Relaxed surfaces of B2AsP (P-4m2)

Miller indices refer to the conventional cell with roughly a = 3.3 Å, c = 9.3 Å. A slab's termination, or an adsorbate's site, needn't be the most stable one. Unless it was free, the lattice is the bulk crystal's, which may come from another functional.

A (001) slab (8 As, 16 B and 8 P atoms), relaxed in r2SCAN with the first 16 atoms held:
32
Lattice="3.2941 0 0 0 6.5882 0 0 0 31.3092" pbc="T T F"
B 1.647 1.647 11.397
B 1.647 4.941 11.397
As 0 1.647 12.622
As 0 4.941 12.622
B 0 0 13.832
B 0 3.294 13.832
As 1.647 0 15.042
As 1.647 3.294 15.042
B 1.647 1.647 16.267
B 1.647 4.941 16.267
P 0 1.647 17.373
P 0 4.941 17.373
B 0 0 18.496
B 0 3.294 18.496
P 1.647 0 19.619
P 1.647 3.294 19.619
B 1.647 2.466 7.312
B 1.647 4.122 7.312
P 0 1.715 7.978
P 0 4.873 7.978
B 0 0 9.036
B 0 3.294 9.272
P 1.647 0 10.215
P 1.647 3.294 10.359
B 1.647 1.657 20.676
B 1.647 4.935 20.757
As 0 1.602 21.868
As 0 4.934 22.036
B 0 3.216 23.147
B 0 0.05 23.158
As 1.647 2.827 24.281
As 1.647 0.283 24.462

A (114) slab (14 As, 28 B and 14 P atoms), relaxed in r2SCAN:
56
Lattice="4.6585 0 0 0 13.1837 0 0 0 23.914" pbc="T T F"
As 3.43 4.945 6.695
As 3.444 8.34 6.806
P 3.493 1.561 6.928
P 3.509 11.542 7.034
B 4.375 3.233 7.286
B 4.416 6.626 7.286
B 4.492 9.952 7.46
B 4.453 13.158 7.456
B 2.346 1.572 8.588
As 1.225 3.288 8.581
B 2.384 4.977 8.574
As 1.223 6.652 8.638
B 2.4 8.33 8.709
P 1.248 9.912 8.729
B 2.365 11.522 8.716
P 1.245 13.141 8.674
As 3.527 1.633 10.273
B 0.038 3.314 10.288
As 3.536 4.995 10.279
P 3.549 8.276 10.327
B 0.044 9.891 10.347
P 3.539 11.506 10.318
B 0.027 13.117 10.272
B 0.054 6.679 10.365
B 2.38 11.471 11.927
B 2.375 1.661 11.957
As 1.211 3.343 11.962
B 2.38 5.034 11.987
P 1.221 6.638 11.962
B 2.385 8.253 11.957
P 1.221 9.867 11.952
As 1.211 13.162 11.952
B 0.054 9.826 13.549
B 0.038 0.008 13.626
As 3.527 1.688 13.641
B 0.027 3.388 13.642
P 3.539 4.999 13.596
B 0.044 6.614 13.567
P 3.549 8.23 13.587
As 3.536 11.51 13.635
P 1.245 3.364 15.24
B 2.365 4.983 15.198
P 1.248 6.593 15.185
B 2.4 8.175 15.205
As 1.225 0.034 15.333
B 2.346 1.749 15.326
As 1.223 9.853 15.276
B 2.384 11.528 15.34
B 4.453 3.348 16.458
B 4.492 6.553 16.454
B 4.375 0.088 16.628
B 4.416 9.879 16.628
P 3.509 4.963 16.88
P 3.493 1.76 16.986
As 3.444 8.165 17.108
As 3.43 11.56 17.219

A (100) slab (8 As, 16 B and 8 P atoms), relaxed in r2SCAN with the first 16 atoms held:
32
Lattice="3.2941 0 0 0 9.3274 0 0 0 25.4093" pbc="T T F"
B 0 0 10.234
As 1.647 1.21 10.234
B 0 4.664 10.234
P 1.647 5.787 10.234
B 1.647 2.435 11.881
P 0 3.541 11.881
B 1.647 6.892 11.881
As 0 8.118 11.881
B 0 0 13.528
As 1.647 1.21 13.528
B 0 4.664 13.528
P 1.647 5.787 13.528
B 1.647 2.435 15.175
P 0 3.541 15.175
B 1.647 6.892 15.175
As 0 8.118 15.175
As 1.647 1.304 6.7
P 1.647 5.829 6.898
B 0 0.285 7.237
B 0 4.911 7.363
B 1.647 2.411 8.564
P 0 3.485 8.605
B 1.647 6.915 8.599
As 0 8.115 8.554
B 0 4.692 16.787
P 1.647 5.779 16.783
As 1.647 1.147 16.878
B 0 9.287 16.876
B 1.647 2.695 18.124
B 1.647 7.156 18.088
P 0 3.636 18.513
As 0 8.139 18.704

A (212) slab (16 As, 32 B and 16 P atoms), relaxed in r2SCAN with the first 29 atoms held:
64
Lattice="7.3658 0 0 1.4732 9.7817 0 0 0 24.1088" pbc="T T F"
As 1.473 0.843 9.776
P 8.102 8.18 9.776
B 7.366 2.219 10.114
B 2.21 4.763 10.083
B 4.419 7.109 10.114
B 6.629 9.456 10.145
As 5.893 1.287 11.181
As 0.737 3.816 11.154
P 2.946 6.261 11.154
P 5.156 8.624 11.18
B 2.21 0.118 11.55
B 4.419 2.662 11.519
B 6.629 5.206 11.487
B 1.473 7.553 11.519
As 2.946 1.731 12.585
As 5.156 4.26 12.559
P 7.366 6.704 12.559
P 2.21 9.068 12.585
B 1.473 3.106 12.923
B 3.683 5.65 12.892
B 5.893 7.997 12.923
B 6.629 0.562 12.955
As 7.366 2.174 13.99
As 2.21 4.703 13.964
P 4.419 7.148 13.964
P 6.629 9.511 13.99
B 5.893 3.55 14.328
B 8.102 6.094 14.297
B 2.946 8.441 14.328
As 2.549 2.826 6.774
As 8.566 9.323 6.793
P 4.139 4.697 6.953
P 6.828 7.566 6.965
B 6.077 1.065 7.531
B 1.012 3.746 7.583
B 5.331 8.458 7.637
B 3.073 6.034 7.687
As 6.671 2.881 8.224
As 4.34 0.486 8.303
P 1.399 5.435 8.361
P 3.686 7.731 8.357
B 5.154 4.29 8.642
B 2.909 1.861 8.676
B 7.333 6.714 8.73
B 2.176 8.994 8.695
P 5.881 5.81 9.721
As 3.696 3.376 9.773
B 3.683 1.023 14.356
P 1.494 7.532 15.343
P 2.163 0.232 15.413
As 4.397 2.679 15.442
As 6.595 5.192 15.404
B 5.077 6.589 15.731
B 7.427 8.801 15.702
B 0.682 1.535 15.836
B 2.91 4.039 15.82
B 5.106 9.722 16.629
B 4.834 1.175 16.691
B 0.74 4.879 16.717
B 1.9 6.16 16.664
P 5.916 8.055 16.711
P 6.591 0.545 16.76
As 1.504 3.078 17.035
As 3.755 5.57 17.006

A (100) slab (16 As, 32 B and 16 P atoms), relaxed in r2SCAN:
64
Lattice="3.2941 0 0 0 18.6548 0 0 0 27.0563" pbc="T T F"
As 1.647 1.22 6.706
P 1.647 5.778 6.89
B 0 0.21 7.232
B 0 4.88 7.353
As 0 8.223 8.325
As 0 17.306 8.481
B 1.647 2.372 8.558
P 0 3.453 8.603
B 1.647 6.911 8.563
P 0 12.995 8.579
B 1.647 12.035 8.945
B 1.647 16.336 8.928
B 0 9.251 10.118
As 1.647 1.141 10.206
B 0 4.631 10.238
P 1.647 5.773 10.182
As 1.647 10.455 10.156
B 0 14.009 10.313
B 0 18.599 10.267
P 1.647 15.103 10.357
B 1.647 6.856 11.828
As 0 8.084 11.805
B 1.647 2.38 11.881
P 0 3.488 11.86
B 1.647 11.735 11.85
P 0 12.839 11.901
As 0 17.411 11.939
B 1.647 16.201 11.989
B 0 4.615 13.492
P 1.647 5.743 13.457
B 0 9.298 13.471
As 1.647 10.499 13.497
As 1.647 1.172 13.559
B 0 13.942 13.564
P 1.647 15.071 13.599
B 0 18.625 13.586
B 1.647 6.873 15.068
As 0 8.084 15.117
B 1.647 2.407 15.206
P 0 3.511 15.155
B 1.647 11.707 15.175
P 0 12.816 15.197
B 1.647 16.184 15.228
As 0 17.412 15.251
B 0 4.682 16.744
P 1.647 5.775 16.699
B 0 9.272 16.789
As 1.647 10.468 16.85
B 0 13.958 16.818
As 1.647 1.127 16.9
P 1.647 15.1 16.874
B 0 18.578 16.938
B 1.647 2.708 18.111
B 1.647 7.008 18.128
P 0 3.668 18.477
B 1.647 11.7 18.499
P 0 12.78 18.453
B 1.647 16.238 18.493
As 0 7.978 18.576
As 0 17.55 18.731
B 0 14.208 19.704
B 0 9.537 19.824
P 1.647 15.106 20.166
As 1.647 10.547 20.351
